Relaxed surfaces of MgCN2 (R-3m)

Miller indices refer to the conventional cell with roughly a = 3.3 Å, c = 14.1 Å. A slab's termination, or an adsorbate's site, needn't be the most stable one. Unless it was free, the lattice is the bulk crystal's, which may come from another functional.

A (01-12) slab (8 C, 8 Mg and 16 N atoms), relaxed in r2SCAN with the first 8 atoms held:
32
Lattice="3.2641 0 0 0 5.0716 0 0 0 33.5998" pbc="T T F"
N 1.632 2.27 15.033
Mg 0 0.87 15.488
C 1.632 3.406 15.488
N 1.632 4.541 15.942
N 0 1.22 17.658
C 0 2.355 18.112
Mg 1.632 4.891 18.112
N 0 3.491 18.567
N 0 0.402 7.28
C 0 1.57 7.606
Mg 1.632 4.174 7.739
N 0 2.755 7.964
N 1.632 4.377 9.868
Mg 0 2.988 10.228
C 1.632 0.458 10.271
N 1.632 1.611 10.673
N 0 3.318 12.423
Mg 1.632 1.931 12.866
C 0 4.457 12.866
N 0 0.527 13.308
N 1.632 0.162 20.292
C 1.632 1.304 20.734
Mg 0 3.831 20.734
N 1.632 2.443 21.177
N 0 4.15 22.927
C 0 0.231 23.329
Mg 1.632 2.773 23.372
N 0 1.384 23.732
N 1.632 3.007 25.636
Mg 0 1.587 25.86
C 1.632 4.191 25.994
N 1.632 0.288 26.32
